Relaxed crystal structures

MnGeTeO6 (P312), relaxed in r2SCAN+U+rVV10:
{"group": "P312", "cell": {"a": 5.014, "c": 5.449}, "sites": [["Mn", "1a", 0, 0, 0], ["Ge", "1b", 0, 0, 0.5], ["Te", "1d", "1/3", "2/3", 0.5], ["O", "6l", 0.0453, 0.3246, 0.703]]}

MnGeTeO6 (P312), relaxed in r2SCAN+U+rVV10:
{"group": "P312", "cell": {"a": 5.003, "c": 4.658}, "sites": [["Mn", "1a", 0, 0, 0], ["Ge", "1d", "1/3", "2/3", 0.5], ["Te", "1f", "2/3", "1/3", 0.5], ["O", "6l", 0.3606, -0.0046, 0.7252]]}

MnGeTeO6 (P321), relaxed in r2SCAN+U+rVV10:
{"group": "P321", "cell": {"a": 8.533, "c": 4.647}, "sites": [["Mn", "3e", 0.6315, 0, 0], ["Ge", "3f", 0.3038, 0, 0.5], ["Te", "1a", 0, 0, 0], ["Te", "2d", "1/3", "2/3", 0.506], ["O", "6g", 0.1079, 0.895, 0.7604], ["O", "6g", 0.4739, 0.5919, 0.7263], ["O", "6g", 0.2286, 0.7841, 0.2841]]}

MgGeTeO6 (P321), relaxed in r2SCAN+U+rVV10:
{"group": "P321", "cell": {"a": 8.448, "c": 4.53}, "sites": [["Mg", "3e", 0.6367, 0, 0], ["Ge", "3f", 0.3063, 0, 0.5], ["Te", "1a", 0, 0, 0], ["Te", "2d", "1/3", "2/3", 0.5098], ["O", "6g", 0.106, 0.8894, 0.7614], ["O", "6g", 0.4704, 0.5852, 0.7338], ["O", "6g", 0.2253, 0.7817, 0.2812]]}

MgGeTeO6 (P312), relaxed in r2SCAN+U+rVV10:
{"group": "P312", "cell": {"a": 4.96, "c": 4.516}, "sites": [["Mg", "1a", 0, 0, 0], ["Ge", "1d", "1/3", "2/3", 0.5], ["Te", "1f", "2/3", "1/3", 0.5], ["O", "6l", 0.354, -0.0045, 0.7308]]}

MnGeTeO6 (P42nm), relaxed in r2SCAN+U+rVV10:
{"group": "P4_2nm", "cell": {"a": 4.606, "c": 9.095}, "sites": [["Mn", "2a", 0, 0, 0], ["Ge", "2a", 0, 0, 0.3309], ["Te", "2a", 0, 0, 0.6666], ["O", "4c", 0.3176, 0.3176, 0.9964], ["O", "4c", 0.293, 0.293, 0.3197], ["O", "4c", 0.2975, 0.2975, 0.679]]}

MgGeTeO6 (P42nm), relaxed in r2SCAN+U+rVV10:
{"group": "P4_2nm", "cell": {"a": 4.54, "c": 8.914}, "sites": [["Mg", "2a", 0, 0, 0], ["Ge", "2a", 0, 0, 0.3305], ["Te", "2a", 0, 0, 0.6664], ["O", "4c", 0.3132, 0.3132, 0.9965], ["O", "4c", 0.297, 0.297, 0.3246], ["O", "4c", 0.3009, 0.3009, 0.6743]]}

MnGeTeO6 (P-31c), relaxed in r2SCAN+U+rVV10:
{"group": "P-31c", "cell": {"a": 5.003, "c": 9.311}, "sites": [["Mn", "2b", 0, 0, 0], ["Ge", "2c", "1/3", "2/3", 0.25], ["Te", "2d", "2/3", "1/3", 0.25], ["O", "12i", 0.3605, -0.0048, 0.3626]]}

MnGeTeO6 (P3), relaxed in r2SCAN+U+rVV10:
{"group": "P3", "cell": {"a": 4.951, "c": 4.645}, "sites": [["Te", "1a", 0, 0, 0.909], ["Ge", "1b", "1/3", "2/3", 0.4336], ["Mn", "1c", "2/3", "1/3", 0.4356], ["O", "3d", 0.3392, -0.0059, 0.6682], ["O", "3d", 0.3842, 0.3814, 0.2216]]}

MnGeTeO6 (P312), relaxed in r2SCAN+U+rVV10:
{"group": "P312", "cell": {"a": 9.904, "c": 4.634}, "sites": [["Ge", "1a", 0, 0, 0], ["Ge", "3k", 0.4958, 0.5042, 0.5], ["Te", "3k", 0.1561, 0.8439, 0.5], ["Te", "1f", "2/3", "1/3", 0.5], ["Mn", "3j", 0.8212, 0.1788, 0], ["Mn", "1c", "1/3", "2/3", 0], ["O", "6l", 0.0037, 0.1594, 0.7635], ["O", "6l", 0.5185, 0.1623, 0.7288], ["O", "6l", 0.0067, 0.6674, 0.7165], ["O", "6l", 0.52, 0.6712, 0.7233]]}

MnGeTeO6 (P21), relaxed in r2SCAN+U+rVV10:
{"group": "P2_1", "cell": {"a": 9.863, "b": 8.518, "c": 4.575, "beta": 90.11}, "sites": [["Ge", "2a", 0.8787, 0, 0.001], ["Ge", "2a", 0.3721, 0.0005, 0.4937], ["Te", "2a", 0.8891, 0.3169, 0.5], ["Te", "2a", 0.3595, 0.3501, 0.4974], ["Mn", "2a", 0.8533, 0.6464, 0], ["Mn", "2a", 0.3925, 0.6862, -0.0028], ["O", "2a", 0.0351, -0.0207, 0.7647], ["O", "2a", 0.8062, 0.1626, 0.7667], ["O", "2a", 0.7926, 0.8481, 0.7639], ["O", "2a", 0.7197, -0.0003, 0.2368], ["O", "2a", 0.9601, 0.1536, 0.2501], ["O", "2a", 0.9534, 0.8337, 0.2488], ["O", "2a", 0.5361, -0.0004, 0.7204], ["O", "2a", 0.3031, 0.1692, 0.7173], ["O", "2a", 0.2839, 0.841, 0.7149], ["O", "2a", 0.2099, -0.0223, 0.2839], ["O", "2a", 0.432, 0.1747, 0.2692], ["O", "2a", 0.4731, 0.8589, 0.2735]]}

MnGeTeO6 (P21/c), relaxed in r2SCAN+U+rVV10:
{"group": "P2_1/n", "cell": {"a": 14.107, "b": 4.983, "c": 5.665, "beta": 92.09}, "sites": [["Mn", "4e", -0.0004, 0.2504, 0.1656], ["Te", "4e", 0.168, 0.7756, 0.3571], ["Ge", "4e", 0.1571, 0.2891, 0.6933], ["O", "4e", 0.101, 0.4512, 0.4209], ["O", "4e", 0.1031, 0.9658, 0.6043], ["O", "4e", 0.0858, 0.9124, 0.1284], ["O", "4e", 0.0822, 0.4158, 0.8961], ["O", "4e", 0.2505, 0.5987, 0.1317], ["O", "4e", 0.2544, 0.1149, 0.8689]]}

MnGeTeO6 (Pna21), relaxed in r2SCAN+U+rVV10:
{"group": "Pna2_1", "cell": {"a": 9.493, "b": 4.918, "c": 9.129}, "sites": [["Te", "4a", 0.1478, 0.8835, 0.0826], ["Mn", "4a", 0.141, 0.893, 0.4336], ["Ge", "4a", 0.9468, 0.3966, 0.2567], ["O", "4a", 0.5255, 0.775, 0.2454], ["O", "4a", 0.7611, 0.4451, 0.2454], ["O", "4a", 1.0089, 0.193, 0.1092], ["O", "4a", 0.992, 0.2525, 0.4289], ["O", "4a", 0.7476, 0.9294, 0.0901], ["O", "4a", 0.7628, 0.9381, 0.4349]]}

MnGeTeO6 (P6322), relaxed in r2SCAN+U+rVV10:
{"group": "P6_322", "cell": {"a": 4.968, "c": 9.691}, "sites": [["Mn", "2a", 0, 0, 0], ["Ge", "2c", "1/3", "2/3", 0.25], ["Te", "2d", "2/3", "1/3", 0.25], ["O", "12i", 0.3588, -0.0049, 0.3587]]}

MnGeTeO6 (P-31c), relaxed in HSE06+D3:
{"group": "P-31c", "cell": {"a": 4.974, "c": 9.263}, "sites": [["Mn", "2b", 0, 0, 0], ["Ge", "2c", "1/3", "2/3", 0.25], ["Te", "2d", "2/3", "1/3", 0.25], ["O", "12i", 0.3609, -0.0039, 0.3622]]}

MnGeTeO6 (P321), relaxed in HSE06+D3:
{"group": "P321", "cell": {"a": 8.465, "c": 4.623}, "sites": [["Mn", "3e", 0.6331, 0, 0], ["Te", "3f", 0.3068, 0, 0.5], ["Ge", "1a", 0, 0, 0], ["Ge", "2d", "1/3", "2/3", 0.5087], ["O", "6g", 0.1058, 0.8968, 0.7636], ["O", "6g", 0.47, 0.5914, 0.7245], ["O", "6g", 0.2276, 0.7793, 0.2856]]}
